Relaxed structures from a DFT study of GaEt3 adsorbed on bare Cu(111)

They can include metastable forms and reference structures, such as a clean host or a free molecule. Learned potentials proposed many of the starting structures, and made any amorphous part.

A slab (C6Cu64GaH15), relaxed in r2SCAN+rVV10 with the first 32 atoms held:
86
Lattice="10.07 0 0 -5.035 8.7209 0 0 0 27" pbc="T T F"
Cu 0 1.454 5
Cu 2.518 1.454 5
Cu 5.035 1.454 5
Cu 7.553 1.454 5
Cu -1.259 3.634 5
Cu 1.259 3.634 5
Cu 3.776 3.634 5
Cu 6.294 3.634 5
Cu -2.518 5.814 5
Cu 0 5.814 5
Cu 2.518 5.814 5
Cu 5.035 5.814 5
Cu -3.776 7.994 5
Cu -1.259 7.994 5
Cu 1.259 7.994 5
Cu 3.776 7.994 5
Cu 1.259 0.727 7.056
Cu 3.776 0.727 7.056
Cu 6.294 0.727 7.056
Cu 8.811 0.727 7.056
Cu 0 2.907 7.056
Cu 2.518 2.907 7.056
Cu 5.035 2.907 7.056
Cu 7.553 2.907 7.056
Cu -1.259 5.087 7.056
Cu 1.259 5.087 7.056
Cu 3.776 5.087 7.056
Cu 6.294 5.087 7.056
Cu -2.518 7.267 7.056
Cu 0 7.267 7.056
Cu 2.518 7.267 7.056
Cu 5.035 7.267 7.056
Cu 2.482 0.02 9.087
Cu 5.003 0.016 9.109
Cu 7.505 0.017 9.109
Cu 10.029 0.019 9.088
Cu 1.22 2.205 9.089
Cu 3.736 2.201 9.084
Cu 6.257 2.201 9.089
Cu 8.774 2.2 9.083
Cu -0.039 4.385 9.104
Cu 2.478 4.389 9.104
Cu 4.997 4.38 9.089
Cu 7.514 4.383 9.09
Cu -1.288 6.558 9.105
Cu 1.219 6.564 9.125
Cu 3.733 6.56 9.105
Cu 6.257 6.564 9.085
Cu -0.053 1.483 11.109
Cu 2.468 1.482 11.109
Cu 4.984 1.498 11.099
Cu 7.503 1.49 11.111
Cu 1.214 3.647 11.124
Cu -1.323 3.652 11.105
Cu 3.732 3.656 11.112
Cu 6.244 3.661 11.126
Cu -2.574 5.837 11.111
Cu 4.999 5.835 11.102
Cu -3.829 8.021 11.11
Cu -1.33 8.023 11.121
Cu 3.737 8.034 11.122
Cu -0.051 5.836 11.177
Cu 2.468 5.841 11.174
Cu 1.203 8.019 11.195
H 6.034 0.491 13.332
H 0.892 3.317 13.335
H -1.442 8.286 13.35
H 3.647 5.382 13.42
Ga 1.229 6.525 13.43
H 4.097 7.946 13.353
H -1.01 5.065 13.482
C 3.114 6.115 14.041
C 0.653 8.391 13.978
C -0.086 5.13 14.072
C -0.84 8.515 14.246
C 0.52 3.75 14.279
C 3.974 7.35 14.273
H 3.906 0.803 14.559
H 4.985 7.101 14.613
H -0.201 3.029 14.679
H 1.223 8.525 14.908
H 1.377 3.778 14.956
H -0.4 5.555 15.036
H 2.933 5.592 14.991
H -1.173 7.816 15.016
H 3.53 8.024 15.009

A slab (C6Cu64GaH15), relaxed in r2SCAN+rVV10 with the first 32 atoms held:
86
Lattice="10.07 0 0 -5.035 8.7209 0 0 0 27" pbc="T T F"
Cu 0 1.454 5
Cu 2.518 1.454 5
Cu 5.035 1.454 5
Cu 7.553 1.454 5
Cu -1.259 3.634 5
Cu 1.259 3.634 5
Cu 3.776 3.634 5
Cu 6.294 3.634 5
Cu -2.518 5.814 5
Cu 0 5.814 5
Cu 2.518 5.814 5
Cu 5.035 5.814 5
Cu -3.776 7.994 5
Cu -1.259 7.994 5
Cu 1.259 7.994 5
Cu 3.776 7.994 5
Cu 1.259 0.727 7.056
Cu 3.776 0.727 7.056
Cu 6.294 0.727 7.056
Cu 8.811 0.727 7.056
Cu 0 2.907 7.056
Cu 2.518 2.907 7.056
Cu 5.035 2.907 7.056
Cu 7.553 2.907 7.056
Cu -1.259 5.087 7.056
Cu 1.259 5.087 7.056
Cu 3.776 5.087 7.056
Cu 6.294 5.087 7.056
Cu -2.518 7.267 7.056
Cu 0 7.267 7.056
Cu 2.518 7.267 7.056
Cu 5.035 7.267 7.056
Cu 2.471 0.012 9.135
Cu 4.988 0.017 9.107
Cu 7.515 0.024 9.081
Cu 10.054 0.01 9.119
Cu 1.221 2.201 9.088
Cu 3.742 2.2 9.088
Cu 6.259 2.203 9.082
Cu 8.773 2.203 9.087
Cu -0.04 4.382 9.094
Cu 2.483 4.38 9.092
Cu 5.001 4.381 9.09
Cu 7.515 4.386 9.096
Cu -1.296 6.567 9.098
Cu 1.221 6.563 9.091
Cu 3.742 6.561 9.091
Cu 6.255 6.579 9.124
Cu -0.051 1.501 11.097
Cu 2.473 1.512 11.098
Cu 4.995 1.496 11.106
Cu 7.501 1.483 11.113
Cu -1.306 3.655 11.124
Cu 1.215 3.668 11.121
Cu 3.73 3.663 11.13
Cu 6.241 3.656 11.116
Cu -2.558 5.831 11.13
Cu -0.044 5.842 11.114
Cu 2.466 5.835 11.119
Cu 4.974 5.822 11.11
Cu 1.227 8.021 11.113
Cu 3.706 8.017 11.091
Cu -1.292 8.018 11.176
Cu -3.823 8.015 11.29
H 0.326 0.059 12.97
H 4.281 0.554 13.297
H -1.341 3.894 13.277
Ga -2.408 7.159 13.358
H 0.897 7.302 13.523
H 4.538 6.368 13.593
C -4.216 8.107 13.709
C -0.928 8.416 13.964
C -1.287 4.441 14.235
H 6.676 4.918 14.178
H -0.307 4.921 14.257
C 4.8 7.172 14.293
H 1.174 0.114 14.45
C -2.442 5.423 14.362
C 0.394 7.785 14.373
H 3.871 7.699 14.532
H 3.605 0.134 14.839
H 1.093 8.526 14.776
H -1.307 3.675 15.017
H 0.254 7.014 15.134
H 5.158 6.69 15.205
H -2.493 5.795 15.396

A slab (C6Cu64GaH15), relaxed in r2SCAN+rVV10 with the first 32 atoms held:
86
Lattice="10.07 0 0 -5.035 8.7209 0 0 0 27" pbc="T T F"
Cu 0 1.454 5
Cu 2.518 1.454 5
Cu 5.035 1.454 5
Cu 7.553 1.454 5
Cu -1.259 3.634 5
Cu 1.259 3.634 5
Cu 3.776 3.634 5
Cu 6.294 3.634 5
Cu -2.518 5.814 5
Cu 0 5.814 5
Cu 2.518 5.814 5
Cu 5.035 5.814 5
Cu -3.776 7.994 5
Cu -1.259 7.994 5
Cu 1.259 7.994 5
Cu 3.776 7.994 5
Cu 1.259 0.727 7.056
Cu 3.776 0.727 7.056
Cu 6.294 0.727 7.056
Cu 8.811 0.727 7.056
Cu 0 2.907 7.056
Cu 2.518 2.907 7.056
Cu 5.035 2.907 7.056
Cu 7.553 2.907 7.056
Cu -1.259 5.087 7.056
Cu 1.259 5.087 7.056
Cu 3.776 5.087 7.056
Cu 6.294 5.087 7.056
Cu -2.518 7.267 7.056
Cu 0 7.267 7.056
Cu 2.518 7.267 7.056
Cu 5.035 7.267 7.056
Cu 2.481 0.022 9.092
Cu 5 0.025 9.092
Cu 7.513 0.033 9.104
Cu 10.031 0.022 9.089
Cu 1.218 2.203 9.091
Cu 3.74 2.203 9.093
Cu 6.258 2.205 9.117
Cu 8.771 2.204 9.115
Cu -0.049 4.377 9.105
Cu 2.482 4.385 9.083
Cu 5.01 4.376 9.103
Cu 7.515 4.379 9.12
Cu -1.295 6.561 9.091
Cu 1.223 6.559 9.082
Cu 3.735 6.563 9.083
Cu 6.258 6.559 9.091
Cu -0.037 1.468 11.116
Cu 2.47 1.481 11.116
Cu 4.97 1.478 11.119
Cu 1.225 3.667 11.1
Cu 3.717 3.662 11.11
Cu 2.468 5.843 11.117
Cu -2.562 5.862 11.117
Cu -0.044 5.851 11.11
Cu 4.974 5.854 11.099
Cu -3.825 8.025 11.116
Cu -1.308 8.023 11.119
Cu 1.206 8.007 11.102
Cu 3.731 8.015 11.111
Cu 7.502 1.479 11.179
Cu -1.304 3.66 11.186
Cu 6.241 3.666 11.19
H 7.426 0.251 13.399
H 4.939 1.017 13.388
H 0.361 1.649 13.392
Ga 7.502 2.926 13.425
H -0.203 4.199 13.353
H 5.229 4.355 13.359
H -2.896 6.1 13.389
C 7.029 1.056 14.033
C -0.702 3.463 14
C 6.116 4.285 14.005
C 5.544 0.847 14.294
C 0.221 2.286 14.282
C 6.687 5.67 14.28
H 1.221 2.602 14.594
H 5.918 6.387 14.586
H 0.281 8.551 14.628
H 5.738 3.833 14.932
H -0.912 4.019 14.925
H 7.6 0.973 14.968
H 5.162 1.54 15.047
H -0.182 1.632 15.059
H -2.618 5.646 15.06

A slab (C6Cu64GaH15), relaxed in r2SCAN+rVV10 with the first 32 atoms held:
86
Lattice="10.07 0 0 -5.035 8.7209 0 0 0 27" pbc="T T F"
Cu 0 1.454 5
Cu 2.518 1.454 5
Cu 5.035 1.454 5
Cu 7.553 1.454 5
Cu -1.259 3.634 5
Cu 1.259 3.634 5
Cu 3.776 3.634 5
Cu 6.294 3.634 5
Cu -2.518 5.814 5
Cu 0 5.814 5
Cu 2.518 5.814 5
Cu 5.035 5.814 5
Cu -3.776 7.994 5
Cu -1.259 7.994 5
Cu 1.259 7.994 5
Cu 3.776 7.994 5
Cu 1.259 0.727 7.056
Cu 3.776 0.727 7.056
Cu 6.294 0.727 7.056
Cu 8.811 0.727 7.056
Cu 0 2.907 7.056
Cu 2.518 2.907 7.056
Cu 5.035 2.907 7.056
Cu 7.553 2.907 7.056
Cu -1.259 5.087 7.056
Cu 1.259 5.087 7.056
Cu 3.776 5.087 7.056
Cu 6.294 5.087 7.056
Cu -2.518 7.267 7.056
Cu 0 7.267 7.056
Cu 2.518 7.267 7.056
Cu 5.035 7.267 7.056
Cu 2.486 0.017 9.096
Cu 4.996 0.019 9.097
Cu 7.51 0.019 9.102
Cu 10.032 0.022 9.086
Cu 1.219 2.201 9.086
Cu 3.739 2.201 9.094
Cu 6.257 2.201 9.095
Cu 8.777 2.199 9.083
Cu -0.04 4.402 9.118
Cu 2.48 4.384 9.089
Cu 5 4.383 9.092
Cu 7.515 4.384 9.09
Cu -1.284 6.554 9.127
Cu 1.21 6.557 9.124
Cu 3.74 6.566 9.088
Cu 6.258 6.564 9.091
Cu -0.05 1.479 11.118
Cu 2.463 1.49 11.115
Cu 4.988 1.487 11.117
Cu 7.509 1.49 11.119
Cu -1.325 3.643 11.095
Cu 1.224 3.647 11.097
Cu 3.735 3.666 11.118
Cu 6.239 3.659 11.127
Cu -2.591 5.833 11.112
Cu 2.496 5.84 11.105
Cu 4.988 5.842 11.128
Cu -3.834 8.022 11.113
Cu -1.32 8.031 11.144
Cu 1.209 8.036 11.143
Cu 3.737 8.023 11.115
Cu -0.046 5.846 11.272
H 0.25 4.717 12.933
H 3.218 1.591 13.336
Ga -0.063 7.485 13.357
H -2.201 5.136 13.734
C -0.043 5.458 13.715
H 2.526 7.878 13.655
H -2.634 7.954 13.724
H 6.704 0.689 13.77
C 1.623 8.353 14.054
C -1.705 8.306 14.183
C 3.338 1.1 14.315
C -1.328 4.966 14.374
H 0.82 5.402 14.392
H -1.291 3.893 14.59
H 4.278 1.477 14.727
H 2.523 1.468 14.947
H -1.682 7.846 15.182
H -1.517 5.489 15.314
C 1.581 8.214 15.581
H 1.554 7.167 15.892
H 0.7 8.702 16.006
H 2.461 8.666 16.048

The free adsorbate (C6GaH15), relaxed in r2SCAN+rVV10:
22
C6GaH15
Ga 0 0 -0.028
C -0.728 -2.871 0.065
C -1.32 -1.464 -0.012
H -1.498 -3.648 0.059
H -0.059 -3.072 -0.775
H -0.139 -3.009 0.975
H -2.009 -1.287 0.822
H -1.94 -1.356 -0.91
C 2.852 0.805 0.015
C 1.927 -0.411 -0.038
H 2.691 1.391 0.923
H 3.909 0.525 -0.006
H 2.678 1.478 -0.828
H 2.129 -1.01 -0.934
H 2.132 -1.09 0.798
C -2.123 2.067 0.017
C -0.609 1.874 -0.055
H -2.631 1.569 -0.812
H -2.537 1.648 0.936
H -2.41 3.122 -0.015
H -0.111 2.402 0.766
H -0.204 2.336 -0.964

A slab (C6Cu64GaH15), relaxed in rev-vdW-DF2 with the first 32 atoms held:
86
Lattice="10.204 0 0 -5.102 8.8369 0 0 0 27.3591" pbc="T T F"
Cu 0 1.473 5.066
Cu 2.551 1.473 5.066
Cu 5.102 1.473 5.066
Cu 7.653 1.473 5.066
Cu -1.276 3.682 5.066
Cu 1.276 3.682 5.066
Cu 3.826 3.682 5.066
Cu 6.378 3.682 5.066
Cu -2.551 5.891 5.066
Cu 0 5.891 5.066
Cu 2.551 5.891 5.066
Cu 5.102 5.891 5.066
Cu -3.826 8.1 5.066
Cu -1.276 8.1 5.066
Cu 1.276 8.1 5.066
Cu 3.826 8.1 5.066
Cu 1.276 0.737 7.15
Cu 3.826 0.737 7.15
Cu 6.378 0.737 7.15
Cu 8.928 0.737 7.15
Cu 0 2.946 7.15
Cu 2.551 2.946 7.15
Cu 5.102 2.946 7.15
Cu 7.653 2.946 7.15
Cu -1.276 5.155 7.15
Cu 1.276 5.155 7.15
Cu 3.826 5.155 7.15
Cu 6.378 5.155 7.15
Cu -2.551 7.364 7.15
Cu 0 7.364 7.15
Cu 2.552 7.364 7.15
Cu 5.102 7.364 7.15
Cu 2.519 0.019 9.207
Cu 5.072 0.015 9.224
Cu 7.609 0.017 9.224
Cu 10.166 0.018 9.207
Cu 1.24 2.233 9.208
Cu 3.79 2.23 9.205
Cu 6.344 2.229 9.209
Cu 8.894 2.228 9.204
Cu -0.035 4.444 9.224
Cu 2.516 4.447 9.224
Cu 5.068 4.437 9.209
Cu 7.617 4.439 9.21
Cu -1.302 6.643 9.224
Cu 1.239 6.648 9.238
Cu 3.786 6.646 9.223
Cu 6.344 6.649 9.206
Cu -0.046 1.501 11.258
Cu 2.509 1.498 11.258
Cu 5.059 1.51 11.251
Cu 7.608 1.505 11.264
Cu -1.33 3.7 11.254
Cu 1.24 3.694 11.269
Cu 3.788 3.705 11.264
Cu 6.334 3.707 11.277
Cu -2.599 5.912 11.262
Cu -0.039 5.917 11.327
Cu 2.503 5.922 11.323
Cu 5.069 5.91 11.253
Cu -3.872 8.125 11.258
Cu -1.336 8.126 11.268
Cu 1.226 8.12 11.328
Cu 3.79 8.139 11.268
H 1.098 3.398 13.533
H 4.136 8.138 13.529
H -1.498 8.396 13.532
H 6.023 0.481 13.672
H -0.907 5.033 13.676
H 3.714 5.587 13.691
Ga 1.245 6.646 13.696
C 0.004 5.144 14.291
C 3.164 6.327 14.3
C 0.562 8.473 14.287
C 0.697 3.799 14.489
C 3.985 7.598 14.489
C -0.949 8.546 14.486
H 3.823 0.685 14.881
H 0.018 3.025 14.886
H 4.994 7.397 14.889
H 1.558 3.873 15.171
H -1.314 7.765 15.172
H 3.491 8.314 15.165
H -0.353 5.542 15.261
H 2.995 5.828 15.274
H 1.086 8.582 15.257

A slab (C6Cu64GaH15), relaxed in vdW-DF2 with the first 32 atoms held:
86
Lattice="10.6168 0 0 -5.3084 9.1944 0 0 0 28.4661" pbc="T T F"
Cu 0 1.533 5.271
Cu 2.655 1.533 5.271
Cu 5.308 1.533 5.271
Cu 7.963 1.533 5.271
Cu -1.327 3.831 5.271
Cu 1.327 3.831 5.271
Cu 3.981 3.831 5.271
Cu 6.636 3.831 5.271
Cu -2.655 6.13 5.271
Cu 0 6.13 5.271
Cu 2.655 6.13 5.271
Cu 5.308 6.13 5.271
Cu -3.981 8.428 5.271
Cu -1.327 8.428 5.271
Cu 1.327 8.428 5.271
Cu 3.981 8.428 5.271
Cu 1.327 0.766 7.439
Cu 3.981 0.766 7.439
Cu 6.636 0.766 7.439
Cu 9.289 0.766 7.439
Cu 0 3.065 7.439
Cu 2.655 3.065 7.439
Cu 5.308 3.065 7.439
Cu 7.963 3.065 7.439
Cu -1.327 5.363 7.439
Cu 1.327 5.363 7.439
Cu 3.981 5.363 7.439
Cu 6.636 5.363 7.439
Cu -2.655 7.662 7.439
Cu 0 7.662 7.439
Cu 2.655 7.662 7.439
Cu 5.308 7.662 7.439
Cu 2.631 0.012 9.586
Cu 5.284 0.013 9.588
Cu 7.939 0.014 9.588
Cu 10.593 0.013 9.587
Cu 1.304 2.311 9.587
Cu 3.958 2.311 9.587
Cu 6.612 2.312 9.588
Cu 9.266 2.312 9.587
Cu -0.024 4.609 9.588
Cu 2.632 4.609 9.587
Cu 5.286 4.609 9.587
Cu 7.938 4.609 9.588
Cu -1.351 6.907 9.587
Cu 1.303 6.909 9.583
Cu 3.959 6.909 9.588
Cu 6.612 6.909 9.587
Cu -0.024 1.546 11.739
Cu 2.633 1.542 11.738
Cu 5.286 1.546 11.739
Cu 7.938 1.547 11.742
Cu -1.352 3.843 11.74
Cu 1.309 3.84 11.736
Cu 3.961 3.843 11.739
Cu 6.612 3.843 11.748
Cu -2.679 6.139 11.741
Cu -0.019 6.143 11.738
Cu 2.626 6.143 11.738
Cu 5.286 6.14 11.737
Cu -4.006 8.44 11.739
Cu -1.355 8.437 11.738
Cu 1.304 8.437 11.738
Cu 3.958 8.445 11.739
H 1.524 3.678 14.441
H -1.434 8.212 14.459
H 3.953 8.507 14.455
H 6.211 0.055 14.639
H 3.715 5.959 14.641
H -0.557 5.161 14.66
Ga 1.352 6.788 15.339
C 0.973 3.776 15.384
C 0.202 5.111 15.45
C 3.381 6.63 15.441
C 4.149 7.969 15.39
C -1.058 8.642 15.395
C 0.485 8.628 15.441
H 3.844 0.463 15.466
H 0.305 2.909 15.455
H 5.233 7.825 15.455
H 1.708 3.692 16.191
H -1.491 8.055 16.21
H 3.854 8.634 16.206
H -0.353 5.186 16.394
H 3.596 6.101 16.378
H 0.844 9.078 16.376
